Relaxed point defects in CuCdAlS3 (Cm)

Each is one defect in a periodic cell, named by the atoms that it adds and removes. Nearby atoms may have rearranged, and its site needn't be the most stable one. Unless it was free, the lattice is the bulk crystal's, which may come from another functional.

Mn in place of one Al atom (Al7Cd8Cu8MnS24, charge +4, atomic moments summing to 3.7 μB), relaxed in r2SCAN:
48
Lattice="2.3575 7.668 -5.0035 2.3575 -7.668 -5.0035 -10.4536 0 -4.975" pbc="T T T"
S -2.96 -1.924 -11.973
S -2.963 1.919 -11.976
Al -5.195 -1.915 -11.823
Al -5.197 1.915 -11.82
S -5.85 -3.821 -10.678
S -5.85 -0.002 -10.688
S -5.849 3.823 -10.677
Cu -1.71 -1.94 -10.018
Cu -1.712 1.942 -10.025
S -2.092 0.003 -8.87
S -8.533 -5.739 -8.838
S -2.11 -3.845 -8.849
S -8.53 -1.911 -8.817
S -8.536 1.912 -8.815
S -2.111 3.842 -8.846
S -8.532 5.743 -8.841
Cd 1.787 -1.937 -8.468
Cd -4.593 -0.003 -8.455
Cd 1.784 1.922 -8.473
Cd -4.603 -3.819 -8.434
Cd -4.602 3.815 -8.432
S 1.079 -3.842 -6.963
S 1.103 -0.008 -6.99
S 1.081 3.825 -6.964
S -5.321 -1.9 -6.939
S -5.322 1.894 -6.94
Al -1.157 -3.797 -6.813
Al -7.558 -1.921 -6.789
Al -1.138 -0.004 -6.838
Al -7.558 1.923 -6.791
Al -1.155 3.783 -6.811
S -1.865 -5.668 -5.673
S -1.819 -1.892 -5.694
S -8.211 0.002 -5.674
S -1.82 1.88 -5.692
S -1.863 5.652 -5.669
Cu 2.329 -3.818 -5.033
Cu -4.096 -1.903 -5.005
Cu 2.325 0.002 -5.031
Cu -4.095 1.904 -5.012
Cu 2.329 3.82 -5.03
S -4.429 0.002 -3.868
Cd -0.584 -1.912 -3.439
Cd -6.936 -0.003 -3.436
Cd -0.589 1.895 -3.436
S -1.282 -0.01 -1.941
Mn -3.577 -0.009 -1.736
Cu -0.015 0.005 -0.036

Mn in place of one Al atom (Al7Cd8Cu8MnS24, charge +2, atomic moments summing to 1.9 μB), loosely relaxed in r2SCAN:
48
Lattice="2.3575 7.668 -5.0035 2.3575 -7.668 -5.0035 -10.4536 0 -4.975" pbc="T T T"
S -2.973 -1.93 -11.967
S -2.964 1.917 -11.961
Al -5.21 -1.919 -11.835
Al -5.202 1.918 -11.83
S -5.859 -3.832 -10.683
S -5.86 -0.001 -10.692
S -5.857 3.829 -10.68
Cu -1.699 -1.929 -10.022
Cu -1.676 1.919 -10.02
S -2.126 -0.002 -8.852
S -2.113 3.824 -8.853
S -8.526 -5.738 -8.834
S -2.119 -3.833 -8.848
S -8.54 -1.914 -8.831
S -8.535 1.912 -8.831
S -8.534 5.744 -8.84
Cd 1.789 -1.924 -8.482
Cd 1.798 1.918 -8.467
Cd -4.606 -3.828 -8.435
Cd -4.609 -0.008 -8.447
Cd -4.601 3.814 -8.434
S 1.086 -3.819 -6.965
S 1.09 -0.006 -6.979
S 1.083 3.816 -6.961
S -5.328 -1.913 -6.944
S -5.325 1.899 -6.943
Al -1.149 -3.777 -6.827
Al -7.567 -1.919 -6.823
Al -1.147 -0.001 -6.84
Al -7.565 1.915 -6.823
Al -1.153 3.774 -6.827
S -1.835 -5.641 -5.686
S -1.815 -1.885 -5.673
S -8.21 -0.001 -5.686
S -1.815 1.881 -5.67
S -1.852 5.639 -5.694
Cu 2.339 -3.82 -5.029
Cu -4.1 -1.907 -4.994
Cu 2.345 -0.001 -5.027
Cu -4.101 1.902 -4.99
Cu 2.34 3.824 -5.027
S -4.512 -0.005 -3.867
Cd -0.564 -1.905 -3.409
Cd -6.984 -0.007 -3.441
Cd -0.558 1.897 -3.407
S -1.233 -0.003 -1.911
Mn -3.551 0 -1.769
Cu 0 0.007 -0.008

Mn in place of one Al atom (Al7Cd8Cu8MnS24, atomic moments summing to 3.6 μB), loosely relaxed in r2SCAN:
48
Lattice="2.3575 7.668 -5.0035 2.3575 -7.668 -5.0035 -10.4536 0 -4.975" pbc="T T T"
S -2.983 -1.91 -11.942
S -2.978 1.9 -11.941
Al -5.221 -1.92 -11.827
Al -5.217 1.917 -11.827
S -5.867 -3.849 -10.69
S -5.876 -0.001 -10.677
S -5.865 3.844 -10.688
Cu -1.699 -1.946 -9.998
Cu -1.694 1.938 -9.997
S -8.525 -5.759 -8.823
S -2.14 -3.839 -8.812
S -8.523 -1.927 -8.846
S -2.115 -0.005 -8.845
S -8.522 1.922 -8.846
S -2.137 3.837 -8.817
S -8.527 5.755 -8.825
Cd 1.794 -1.941 -8.481
Cd 1.795 1.934 -8.481
Cd -4.613 -3.865 -8.435
Cd -4.593 -0.005 -8.437
Cd -4.609 3.857 -8.436
S 1.074 -3.834 -6.957
S -5.328 -1.934 -6.979
S 1.088 -0.003 -6.996
S -5.328 1.926 -6.978
S 1.073 3.827 -6.957
Al -1.163 -3.804 -6.8
Al -7.566 -1.913 -6.848
Al -1.146 -0.002 -6.833
Al -7.567 1.908 -6.846
Al -1.164 3.803 -6.805
S -1.819 -1.886 -5.686
S -8.198 -0.002 -5.685
S -1.815 1.884 -5.686
S -1.852 -5.619 -5.637
S -1.855 5.618 -5.64
Cu 2.351 -3.848 -5.025
Cu -4.095 -1.917 -5.013
Cu -10.432 -0.002 -4.99
Cu 2.337 -0.003 -5.044
Cu -4.094 1.92 -5.013
Cu 2.351 3.841 -5.027
S -4.503 0.001 -3.917
Cd -0.557 -1.902 -3.421
Cd -6.934 -0.006 -3.431
Cd -0.555 1.895 -3.42
S -1.192 -0.004 -1.955
Mn -3.547 -0.002 -1.779

Mn in place of one Al atom (Al7Cd8Cu8MnS24, charge -2, atomic moments summing to 4.1 μB), loosely relaxed in r2SCAN:
48
Lattice="2.3575 7.668 -5.0035 2.3575 -7.668 -5.0035 -10.4536 0 -4.975" pbc="T T T"
S -2.969 1.887 -12.054
Al -5.206 1.911 -11.884
S -3.018 -1.901 -11.756
Al -5.226 -1.914 -11.693
S -5.914 -3.904 -10.716
S -5.918 0.062 -10.695
S -5.922 3.779 -10.736
Cu -1.724 1.955 -10.087
Cu -1.678 -1.957 -9.886
S -8.547 -5.771 -8.865
S -2.085 0.044 -8.858
S -8.571 1.931 -8.884
S -2.123 -3.918 -8.821
S -8.486 -1.924 -8.79
S -2.119 3.81 -8.819
S -8.464 5.764 -8.761
Cd -4.613 -3.741 -8.488
Cd 1.853 -1.951 -8.487
Cd -4.58 -0.145 -8.485
Cd -4.615 4.066 -8.507
Cd 1.802 1.937 -8.417
S -5.314 1.953 -7.125
S 1.089 -0.032 -6.977
S 1.064 3.862 -6.951
S 1.067 -3.812 -6.945
Al -1.15 0.005 -6.86
Al -7.551 1.92 -6.911
Al -1.176 -3.829 -6.821
S -5.351 -1.942 -6.848
Al -1.178 3.798 -6.818
Al -7.57 -1.921 -6.732
S -1.811 -1.887 -5.703
S -8.215 0.059 -5.725
S -1.798 1.876 -5.674
S -1.834 -5.609 -5.601
S -1.846 5.597 -5.618
Cu -4.089 1.906 -5.141
Cu 2.338 -3.835 -5.007
Cu -10.417 -0.019 -5.005
Cu 2.328 -0.011 -5.026
Cu 2.329 3.868 -5.02
Cu -4.05 -1.908 -4.939
S -4.472 0.052 -3.905
Cd -0.536 -1.889 -3.453
Cd -6.91 -0.186 -3.482
Cd -0.581 1.88 -3.37
S -1.215 -0.039 -1.93
Mn -3.58 0.004 -1.766

Mn in place of one Al atom (Al7Cd8Cu8MnS24, charge -1, atomic moments summing to 4.5 μB), loosely relaxed in r2SCAN:
48
Lattice="2.3575 7.668 -5.0035 2.3575 -7.668 -5.0035 -10.4536 0 -4.975" pbc="T T T"
S -2.988 -1.903 -11.927
S -2.988 1.899 -11.926
Al -5.219 -1.918 -11.834
Al -5.219 1.912 -11.833
S -5.86 -3.847 -10.688
S -5.866 -0.003 -10.67
S -5.86 3.842 -10.689
Cu -1.697 -1.951 -9.988
Cu -1.696 1.944 -9.987
S -2.123 -0.003 -8.856
S -8.53 -5.762 -8.824
S -2.145 -3.858 -8.832
S -8.536 -1.928 -8.85
S -8.536 1.922 -8.85
S -2.145 3.852 -8.831
S -8.53 5.757 -8.825
Cd 1.793 -1.946 -8.461
Cd 1.793 1.942 -8.461
Cd -4.606 -3.876 -8.428
Cd -4.585 -0.002 -8.425
Cd -4.606 3.872 -8.429
S -5.338 -1.938 -6.98
S 1.086 -0.002 -6.977
S -5.338 1.933 -6.981
S 1.069 -3.835 -6.947
Al -7.572 -1.915 -6.856
Al -1.154 -0.003 -6.855
Al -7.572 1.91 -6.856
S 1.069 3.831 -6.946
Al -1.176 -3.812 -6.824
Al -1.176 3.806 -6.824
S -1.811 -1.889 -5.689
S -8.184 -0.002 -5.69
S -1.811 1.883 -5.69
S -1.849 -5.61 -5.625
S -1.85 5.604 -5.625
Cu 2.357 -3.85 -5.024
Cu -4.07 -1.916 -5.036
Cu -10.411 -0.002 -4.995
Cu 2.345 -0.003 -5.033
Cu -4.07 1.91 -5.036
Cu 2.357 3.845 -5.023
S -4.515 -0.003 -3.934
Cd -0.564 -1.895 -3.418
Cd -6.918 -0.002 -3.423
Cd -0.565 1.891 -3.418
S -1.186 -0.002 -1.942
Mn -3.561 -0.003 -1.782

Mn in place of one Al atom (Al7Cd8Cu8MnS24, charge +1, atomic moments summing to 2.8 μB), loosely relaxed in r2SCAN:
48
Lattice="2.3575 7.668 -5.0035 2.3575 -7.668 -5.0035 -10.4536 0 -4.975" pbc="T T T"
S -2.979 -1.905 -11.944
S -2.975 1.917 -11.939
Al -5.215 -1.905 -11.818
Al -5.21 1.926 -11.814
S -5.868 -3.827 -10.678
S -5.876 0.009 -10.671
S -5.863 3.847 -10.676
Cu -1.717 -1.937 -9.994
Cu -1.696 1.946 -9.995
S -8.523 -5.746 -8.815
S -2.138 -3.843 -8.815
S -8.532 -1.919 -8.836
S -2.125 0.007 -8.845
S -8.527 1.936 -8.834
S -2.127 3.858 -8.821
S -8.531 5.773 -8.821
Cd 1.785 -1.928 -8.475
Cd 1.795 1.946 -8.461
Cd -4.613 -3.844 -8.427
Cd -4.604 0.004 -8.432
Cd -4.603 3.856 -8.428
S 1.068 -3.827 -6.954
S -5.336 -1.922 -6.972
S 1.087 0.007 -6.987
S -5.332 1.935 -6.97
S 1.069 3.845 -6.947
Al -1.17 -3.8 -6.787
Al -7.571 -1.907 -6.832
Al -1.15 0.011 -6.832
Al -7.569 1.926 -6.827
Al -1.169 3.824 -6.79
S -1.813 -1.874 -5.684
S -8.203 0.009 -5.68
S -1.813 1.898 -5.682
S -1.847 -5.612 -5.611
S -1.864 5.639 -5.625
Cu 2.337 -3.833 -5.025
Cu -4.1 -1.902 -5.011
Cu 2.332 0.008 -5.025
Cu -4.097 1.926 -5.014
Cu 2.343 3.853 -5.016
S -4.51 0.011 -3.916
Cd -0.569 -1.885 -3.413
Cd -6.942 0.007 -3.426
Cd -0.564 1.902 -3.413
S -1.211 0.009 -1.945
Mn -3.568 0.013 -1.77
Cu 0.007 0.016 -0.018
